Relaxed crystal structures

Tl3SbS3 (R3m), relaxed in r2SCAN+rVV10:
{"group": "R3m", "cell": {"a": 9.525, "c": 7.39}, "sites": [["Tl", "9b", 0.128, -0.128, 0.428], ["Sb", "3a", 0, 0, -0.0026], ["S", "9b", 0.13, -0.13, 0.839]]}

Tl3BS3 (P21/m), relaxed in r2SCAN+rVV10:
{"group": "P2_1/m", "cell": {"a": 5.406, "b": 9.691, "c": 6.652, "beta": 97.42}, "sites": [["Tl", "2e", 0.6811, 0.25, 0.5268], ["Tl", "4f", 0.2309, 0.0552, 0.8279], ["B", "2e", 0.1087, 0.25, 0.241], ["S", "2e", 0.82, 0.25, 0.0665], ["S", "4f", 0.2509, 0.0867, 0.3285]]}

HgS (Pnma), relaxed in r2SCAN+rVV10:
{"group": "Pnma", "cell": {"a": 7.223, "b": 6.363, "c": 4.239}, "sites": [["Hg", "4c", 0.1077, 0.25, 0.2426], ["S", "4c", 0.3535, 0.25, 0.6133]]}

Hg3SeS3 (P-1), relaxed in r2SCAN+rVV10:
{"group": "P-1", "cell": {"a": 11.171, "b": 8.756, "c": 4.175, "alpha": 100.01, "beta": 85.52, "gamma": 62.62}, "sites": [["Se", "2i", 0.8038, 0.5251, 0.0184], ["Hg", "2i", 0.5997, 0.7313, 0.8201], ["S", "2i", 0.5811, 0.1064, 0.4561], ["S", "2i", 0.626, 0.3024, 0.6639], ["Hg", "2i", 0.8501, 0.2066, 0.3827], ["S", "2i", 0.0855, 0.1109, 0.1853], ["Hg", "2i", 0.1292, 0.2675, 0.6533]]}

HgSe3S3 (P-1), relaxed in r2SCAN+rVV10:
{"group": "P-1", "cell": {"a": 8.281, "b": 10.937, "c": 4.309, "alpha": 90.16, "beta": 102.16, "gamma": 84.61}, "sites": [["Hg", "2i", 0.7932, 0.0812, 0.7632], ["S", "2i", 0.0683, 0.1217, 0.7232], ["Se", "2i", 0.0736, 0.3032, 0.9635], ["S", "2i", 0.8763, 0.4224, 0.6606], ["Se", "2i", 0.6515, 0.4265, 0.8758], ["Se", "2i", 0.4703, 0.3046, 0.5523], ["S", "2i", 0.5135, 0.124, 0.8031]]}
